Relaxed structures from a DFT study of an ordered monolayer of the phosphonic acid C2H7O3P (R-PO(OH)2 → RPO3H* + H*, R = ethyl, H* on a surface anion) on bare monoclinic HfO2(001)

They can include metastable forms, forms that only their symmetry keeps from distorting, and reference structures, such as a clean host or a free molecule. Many lattices were held, and may come from another functional. Learned potentials proposed many of the starting structures, and made any amorphous part.

A slab (2 C, 7 H, 8 Hf, 19 O and 1 P atoms), relaxed in rev-vdW-DF2 with the first 6 atoms held:
37
Lattice="5.0895 0 0 0 5.1842 0 0 0 36" pbc="T T F"
O 4.043 3.686 1
O 1.29 1.035 1.263
Hf 2.806 4.949 1.895
Hf 0.106 2.399 2.099
O 1.55 3.67 2.667
O 3.633 1.3 2.998
O 3.935 3.965 3.575
O 0.871 1.602 3.997
Hf 2.474 2.811 4.466
Hf 4.748 0.223 4.827
O 1.242 4.179 5.291
O 3.181 1.304 5.745
O 3.602 3.85 6.161
O 0.44 0.976 6.675
Hf 2.073 4.962 7.107
Hf 4.309 2.374 7.471
O 0.842 3.568 7.939
O 2.759 1.317 8.377
O 3.187 3.951 8.796
O 0.007 1.576 9.305
Hf 1.651 2.743 9.735
Hf 3.968 0.161 10.152
O 0.496 4.183 10.625
H 1.457 0.247 10.882
O 2.156 0.98 10.868
O 3.039 3.419 11.359
O 4.481 1.322 11.925
H 0.299 3.944 12.31
P 3.788 2.582 12.459
O 4.875 3.554 13.093
H 1.841 1.64 13.379
C 2.694 2.18 13.822
H 2.303 3.129 14.227
H 3.787 0.404 14.471
C 3.396 1.34 14.897
H 4.238 1.888 15.348
H 2.687 1.089 15.699

A slab (2 C, 7 H, 8 Hf, 19 O and 1 P atoms), relaxed in rev-vdW-DF2 with the first 6 atoms held:
37
Lattice="5.0895 0 0 0 5.1842 0 0 0 36" pbc="T T F"
O 4.043 3.686 1
O 1.29 1.035 1.263
Hf 2.806 4.949 1.895
Hf 0.106 2.399 2.099
O 1.55 3.67 2.667
O 3.633 1.3 2.998
O 3.935 3.966 3.575
O 0.868 1.605 4
Hf 2.474 2.813 4.465
Hf 4.746 0.224 4.828
O 1.245 4.185 5.287
O 3.18 1.306 5.745
O 3.604 3.852 6.16
O 0.435 0.973 6.682
Hf 2.073 4.962 7.104
Hf 4.309 2.377 7.472
O 0.848 3.561 7.929
O 2.757 1.316 8.377
O 3.188 3.953 8.798
O 5.085 1.592 9.318
Hf 1.655 2.746 9.734
Hf 3.954 0.172 10.152
O 0.496 4.197 10.602
H 1.442 0.252 10.854
O 2.138 0.99 10.857
O 3.04 3.406 11.372
O 4.435 1.289 11.949
H 0.315 3.933 12.211
P 3.802 2.582 12.479
O 4.94 3.543 13.031
H 1.321 0.831 13.289
H 2.845 0.11 13.882
C 2.118 0.92 14.037
C 2.811 2.281 13.957
H 2.086 3.104 14.043
H 3.538 2.396 14.781
H 1.668 0.794 15.034

A slab (2 C, 7 H, 8 Hf, 19 O and 1 P atoms), relaxed in rev-vdW-DF2 with the first 6 atoms held:
37
Lattice="5.0895 0 0 0 5.1842 0 0 0 36" pbc="T T F"
O 4.043 3.686 1
O 1.29 1.035 1.263
Hf 2.806 4.949 1.895
Hf 0.106 2.399 2.099
O 1.55 3.67 2.667
O 3.633 1.3 2.998
O 3.937 3.967 3.573
O 0.865 1.609 4.006
Hf 2.477 2.811 4.463
Hf 4.746 0.222 4.831
O 1.251 4.189 5.28
O 3.177 1.304 5.747
O 3.607 3.847 6.153
O 0.423 0.955 6.699
Hf 2.075 4.954 7.1
Hf 4.313 2.383 7.475
O 0.865 3.537 7.906
O 2.743 1.321 8.377
O 3.193 3.97 8.791
O 5.039 1.65 9.351
Hf 1.668 2.708 9.723
Hf 3.86 0.226 10.17
O 0.541 4.275 10.605
O 2.156 1.055 10.847
H 1.195 5.034 10.847
O 3.101 3.537 11.356
O 4.492 1.413 11.988
P 3.624 2.578 12.491
H 1.795 1.526 12.627
H 0.147 4.145 13.181
O 2.334 2.053 13.282
C 4.518 3.517 13.733
H 2.995 5.05 14.094
H 0.025 2.782 14.298
C 3.627 4.351 14.657
H 2.977 3.708 15.266
H 4.255 4.949 15.336

A slab (2 C, 7 H, 8 Hf, 19 O and 1 P atoms), relaxed in rev-vdW-DF2 with the first 6 atoms held:
37
Lattice="5.0895 0 0 0 5.1842 0 0 0 36" pbc="T T F"
O 4.043 3.686 1
O 1.29 1.035 1.263
Hf 2.806 4.949 1.895
Hf 0.106 2.399 2.099
O 1.55 3.67 2.667
O 3.633 1.3 2.998
O 3.929 3.965 3.585
O 0.881 1.588 3.982
Hf 2.468 2.811 4.47
Hf 4.743 0.234 4.826
O 1.217 4.154 5.311
O 3.199 1.326 5.74
O 3.593 3.874 6.187
O 0.476 1.015 6.645
Hf 2.041 4.941 7.121
Hf 4.328 2.388 7.474
O 0.809 3.627 8.017
O 2.835 1.226 8.383
O 3.197 3.842 8.857
O 0.117 1.587 9.243
Hf 1.623 2.728 9.911
Hf 3.992 0.161 9.992
O 0.822 4.573 10.579
H 1.459 0.102 10.89
O 2.659 1.285 10.939
O 3.481 3.935 11.539
O 0.368 2.271 11.737
H 2.908 1.601 12.521
P 4.386 3.077 12.485
O 3.415 2.091 13.26
H 0.432 4.997 13.267
C 0.027 4.103 13.773
H 0.891 3.536 14.162
H 3.271 5.03 14.496
C 4.141 4.487 14.891
H 3.784 3.595 15.425
H 4.642 5.149 15.614

A slab (4 C, 14 H, 24 Hf, 54 O and 2 P atoms), relaxed in rev-vdW-DF2 with the first 18 atoms held:
98
Lattice="-10.179 5.1842 0 -5.0895 -5.1842 0 0 0 36" pbc="T T F"
O -11.226 -1.498 1
O -6.136 -1.498 1
O -11.226 3.686 1
O -13.978 1.035 1.263
O -8.889 1.035 1.263
O -3.799 1.035 1.263
Hf -12.462 -0.235 1.895
Hf -7.373 -0.235 1.895
Hf -2.283 -0.235 1.895
Hf -4.983 -2.785 2.099
Hf -10.072 2.399 2.099
Hf -4.983 2.399 2.099
O -8.629 -1.515 2.667
O -3.539 -1.515 2.667
O -8.629 3.67 2.667
O -6.546 -3.885 2.998
O -11.635 1.299 2.998
O -6.546 1.299 2.998
O -11.339 -1.215 3.571
O -6.234 -1.221 3.554
O -11.331 3.966 3.58
O -4.218 -3.586 4.004
O -9.322 1.614 4.009
O -4.214 1.596 3.993
Hf -7.691 -2.383 4.441
Hf -2.603 -2.385 4.474
Hf -7.705 2.81 4.466
Hf -5.41 -4.977 4.84
Hf -10.542 0.23 4.827
Hf -5.424 0.213 4.819
O -8.938 -0.995 5.241
O -3.832 -1.01 5.284
O -8.924 4.179 5.308
O -7.004 1.289 5.741
O -6.994 -3.895 5.751
O -12.107 1.29 5.77
O -11.667 -1.351 6.149
O -6.571 -1.359 6.101
O -1.466 -1.359 6.172
O -4.637 -4.208 6.7
O -9.764 0.962 6.693
O -4.652 0.961 6.669
Hf -8.13 -0.252 7.039
Hf -13.168 -0.219 7.133
Hf -2.987 -0.21 7.076
Hf -5.878 -2.808 7.455
Hf -5.89 2.354 7.463
Hf -10.904 2.388 7.556
O -9.349 -1.666 7.85
O -4.275 -1.56 7.929
O -9.299 3.58 7.958
O -7.394 -3.885 8.389
O -7.462 1.267 8.375
O -12.518 1.331 8.479
O -7.037 -1.263 8.649
O -12.018 -1.244 8.777
O -1.888 -1.19 8.779
O -5.087 -3.536 9.34
O -5.126 1.561 9.325
O -10.112 1.634 9.385
Hf -3.426 -2.375 9.639
Hf -8.573 -2.437 9.685
Hf -8.407 2.742 9.815
Hf -6.401 0.14 9.994
Hf -11.182 0.092 10.232
Hf -1.192 0.267 10.194
O -9.658 -1.023 10.542
O -4.614 -0.891 10.63
O -9.672 4.278 10.618
H -3.711 0.301 10.814
O -3.023 1.047 10.859
O -7.565 1.312 10.983
O -7.083 -1.756 11.155
O -13.122 1.37 11.174
O -2.039 -1.595 11.326
H -14.213 -0.476 11.317
O -12.37 -1.275 11.379
H -4.776 -1.148 11.685
H -6.854 3.227 11.931
O -5.843 -3.87 11.986
O -10.821 1.413 11.981
P -12.122 2.211 12.074
P -6.405 -2.484 12.409
O -5.297 -1.55 12.901
H -8.867 -0.931 13.094
H -8.382 -3.436 13.304
C -7.675 -2.674 13.67
H -3.477 -2.367 13.762
C -12.619 2.442 13.774
C -8.378 -1.347 13.988
H -1.499 -0.778 13.983
H -12.605 1.448 14.249
H -7.66 -0.599 14.357
H -10.632 3.05 14.482
C -11.668 3.424 14.479
H -7.172 -3.092 14.559
H -9.143 -1.499 14.765
H -1.806 -1.62 15.522

A slab (4 C, 14 H, 24 Hf, 54 O and 2 P atoms), relaxed in rev-vdW-DF2 with the first 18 atoms held:
98
Lattice="-10.179 5.1842 0 -5.0895 -5.1842 0 0 0 36" pbc="T T F"
O -11.226 -1.498 1
O -6.136 -1.498 1
O -11.226 3.686 1
O -13.978 1.035 1.263
O -8.889 1.035 1.263
O -3.799 1.035 1.263
Hf -12.462 -0.235 1.895
Hf -7.373 -0.235 1.895
Hf -2.283 -0.235 1.895
Hf -4.983 -2.785 2.099
Hf -10.072 2.399 2.099
Hf -4.983 2.399 2.099
O -8.629 -1.515 2.667
O -3.539 -1.515 2.667
O -8.629 3.67 2.667
O -6.546 -3.885 2.998
O -11.635 1.299 2.998
O -6.546 1.299 2.998
O -11.319 -1.203 3.546
O -6.243 -1.233 3.577
O -11.325 3.967 3.561
O -4.211 -3.586 3.984
O -9.327 1.643 4.026
O -4.257 1.632 4.071
Hf -2.599 -2.38 4.444
Hf -7.682 2.81 4.445
Hf -7.708 -2.368 4.494
Hf -5.422 -4.962 4.823
Hf -10.513 0.221 4.813
Hf -5.449 0.18 4.859
O -8.875 -0.899 5.237
O -3.817 -1.007 5.268
O -8.909 4.184 5.277
O -12.066 1.316 5.724
O -7.004 -3.898 5.78
O -7.011 1.314 5.76
O -11.618 -1.338 6.083
O -1.448 -1.331 6.136
O -6.574 -1.362 6.164
O -4.609 -4.194 6.635
O -4.764 0.762 6.777
O -9.797 0.893 6.802
Hf -13.105 -0.145 7.034
Hf -3.019 -0.259 7.101
Hf -8.182 -0.316 7.174
Hf -5.894 2.337 7.396
Hf -5.847 -2.839 7.484
Hf -10.859 2.483 7.491
O -9.113 -2.059 7.571
O -4.166 -1.714 7.916
O -9.255 3.692 7.944
O -12.363 1.33 8.39
O -7.439 1.265 8.401
O -7.396 -3.968 8.482
O -11.956 -1.194 8.63
O -1.83 -1.274 8.726
O -6.846 -1.35 8.783
O -4.929 -3.668 9.261
O -5.231 1.768 9.37
O -9.208 -0.571 9.515
O -10.116 1.96 9.474
Hf -8.576 -2.465 9.64
Hf -3.426 -2.405 9.799
Hf -8.398 3.004 9.792
Hf -11.056 0.26 9.87
Hf -0.996 0.036 10.031
Hf -6.42 0.235 9.965
O -4.404 -0.52 10.262
O -9.508 4.37 10.693
O -7.045 -3.496 11.048
O -12.599 1.27 10.95
O -7.788 1.373 11.069
O -11.777 -1.425 11.162
H -4.073 -0.382 11.178
O -2.171 -1.209 11.309
H -13.235 0.699 11.434
H -8.53 0.829 11.462
O -6.724 -1.078 11.602
O -4.705 -2.716 11.735
O -9.429 -2.357 11.662
O -10.105 0.132 11.93
H -11.949 3.346 11.938
P -6.197 -2.493 11.953
P -10.512 -1.354 12.103
H -6.964 1.62 13.456
C -6.635 -2.85 13.66
H -7.736 -2.804 13.703
C -10.958 -1.708 13.81
H -6.339 -3.896 13.851
H -5.25 1.387 13.864
H -11.835 -1.08 14.04
C -6.142 1.994 14.083
H -10.122 -1.331 14.426
H -6.309 -0.855 14.473
H -4.883 -1.918 14.572
C -5.98 -1.888 14.655
H -6.41 1.842 15.139
H -6.251 -2.155 15.687

A slab (4 C, 14 H, 24 Hf, 54 O and 2 P atoms), relaxed in rev-vdW-DF2 with the first 18 atoms held:
98
Lattice="-10.179 5.1842 0 -5.0895 -5.1842 0 0 0 36" pbc="T T F"
O -11.226 -1.498 1
O -6.136 -1.498 1
O -11.226 3.686 1
O -13.978 1.035 1.263
O -8.889 1.035 1.263
O -3.799 1.035 1.263
Hf -12.462 -0.235 1.895
Hf -7.373 -0.235 1.895
Hf -2.283 -0.235 1.895
Hf -4.983 -2.785 2.099
Hf -10.072 2.399 2.099
Hf -4.983 2.399 2.099
O -8.629 -1.515 2.667
O -3.539 -1.515 2.667
O -8.629 3.67 2.667
O -6.546 -3.885 2.998
O -11.635 1.299 2.998
O -6.546 1.299 2.998
O -11.347 -1.235 3.589
O -6.243 -1.216 3.582
O -11.334 3.968 3.58
O -4.221 -3.578 4
O -9.291 1.584 3.959
O -4.207 1.589 3.99
Hf -7.701 -2.379 4.465
Hf -2.627 -2.36 4.467
Hf -7.717 2.806 4.479
Hf -5.431 -4.956 4.835
Hf -10.526 0.233 4.799
Hf -5.428 0.23 4.835
O -8.965 -1.042 5.294
O -3.849 -1 5.309
O -8.942 4.178 5.307
O -12.074 1.321 5.73
O -6.986 -3.865 5.759
O -6.981 1.316 5.751
O -11.684 -1.318 6.229
O -6.581 -1.322 6.17
O -1.486 -1.309 6.157
O -9.685 1.037 6.547
O -4.638 -4.201 6.688
O -4.627 1.004 6.688
Hf -8.143 -0.236 7.079
Hf -3.003 -0.213 7.13
Hf -13.227 -0.244 7.155
Hf -10.94 2.37 7.398
Hf -5.843 -2.789 7.494
Hf -5.867 2.371 7.509
O -9.344 3.543 7.936
O -4.207 -1.612 7.954
O -9.406 -1.548 7.988
O -7.346 -3.909 8.422
O -12.468 1.323 8.368
O -7.402 1.254 8.385
O -7.041 -1.261 8.768
O -1.848 -1.248 8.843
O -12.133 -1.283 8.971
O -9.992 1.366 9.043
O -5.016 -3.54 9.331
O -5.043 1.563 9.321
Hf -3.341 -2.475 9.766
Hf -8.606 -2.36 9.831
Hf -8.614 2.636 9.805
Hf -6.321 0.196 10.038
Hf -11.175 0.192 10.078
Hf -1.221 0.318 10.167
O -4.489 -0.853 10.604
O -9.508 4.389 10.591
O -9.833 -1.099 10.747
H -3.848 -0.082 10.827
H -13.929 -0.041 10.765
O -12.824 1.073 10.914
O -2.903 1.164 10.924
O -7.422 1.53 10.969
O -7.016 -1.504 11.347
O -1.872 -1.431 11.436
O -10.239 1.916 11.468
O -5.555 -3.6 11.892
P -11.145 2.83 12.329
P -6.392 -2.441 12.45
H -12.644 1.405 12.528
H -8.104 -3.591 12.706
H -4.464 -1.262 13.122
H -9.902 4.721 13.061
H -6.315 0.512 13.203
O -12.114 1.938 13.215
O -7.597 -3.002 13.335
H -8.312 2.725 13.299
C -10.215 3.782 13.538
C -5.432 -1.46 13.609
C -6.126 -0.165 14.051
C -9.018 2.999 14.097
H -10.938 4.041 14.33
H -5.234 -2.125 14.466
H -7.097 -0.373 14.523
H -9.34 2.07 14.591
H -5.495 0.37 14.776
H -8.486 3.615 14.838

A slab (24 Hf and 48 O atoms), relaxed in rev-vdW-DF2 with the first 18 atoms held:
72
Lattice="-10.179 5.1842 0 -5.0895 -5.1842 0 0 0 36" pbc="T T F"
O -11.226 -1.498 1
O -6.136 -1.498 1
O -11.226 3.686 1
O -13.978 1.035 1.263
O -8.889 1.035 1.263
O -3.799 1.035 1.263
Hf -12.462 -0.235 1.895
Hf -7.373 -0.235 1.895
Hf -2.283 -0.235 1.895
Hf -4.983 -2.785 2.099
Hf -10.072 2.399 2.099
Hf -4.983 2.399 2.099
O -8.629 -1.515 2.667
O -3.539 -1.515 2.667
O -8.629 3.67 2.667
O -6.546 -3.885 2.998
O -11.635 1.299 2.998
O -6.546 1.299 2.998
O -11.338 -1.226 3.574
O -6.248 -1.23 3.627
O -11.349 3.972 3.573
O -9.278 1.565 3.946
O -4.216 -3.598 3.99
O -4.204 1.554 3.969
Hf -7.705 2.79 4.44
Hf -7.693 -2.429 4.492
Hf -2.63 -2.374 4.477
Hf -5.463 -4.949 4.834
Hf -10.513 0.234 4.789
Hf -5.37 0.19 4.852
O -8.964 -1.063 5.303
O -8.98 4.13 5.306
O -3.905 -1.118 5.442
O -7.077 -3.998 5.66
O -12.06 1.291 5.696
O -6.952 1.266 5.707
O -11.696 -1.363 6.149
O -1.477 -1.345 6.129
O -6.584 -1.416 6.306
O -9.626 1.083 6.561
O -4.611 -4.089 6.7
O -4.561 1.075 6.659
Hf -8.09 -0.203 7.013
Hf -13.262 -0.279 7.085
Hf -2.953 -0.191 7.172
Hf -10.971 2.353 7.424
Hf -5.862 2.389 7.426
Hf -5.667 -2.731 7.801
O -9.476 -1.374 7.996
O -9.538 3.782 8.089
O -12.341 1.08 8.253
O -7.285 1.201 8.288
O -7.099 -4.05 8.395
O -4.432 -1.124 8.399
O -1.92 -1.496 8.649
O -12.101 -1.418 8.831
O -7.09 -1.359 9.072
O -10.067 1.518 9.275
O -4.873 1.636 9.314
O -4.82 -3.513 9.524
Hf -8.885 -1.996 9.772
Hf -0.558 -0.216 9.76
Hf -8.391 2.521 9.796
Hf -6 0.121 9.998
Hf -11.511 0.334 10.001
Hf -3.317 -1.92 10.244
O -9.201 4.06 10.707
O -10.037 -0.865 10.79
O -7.343 1.242 10.919
O -2.037 -0.503 10.966
O -12.518 1.659 10.983
O -4.869 -0.966 11.116
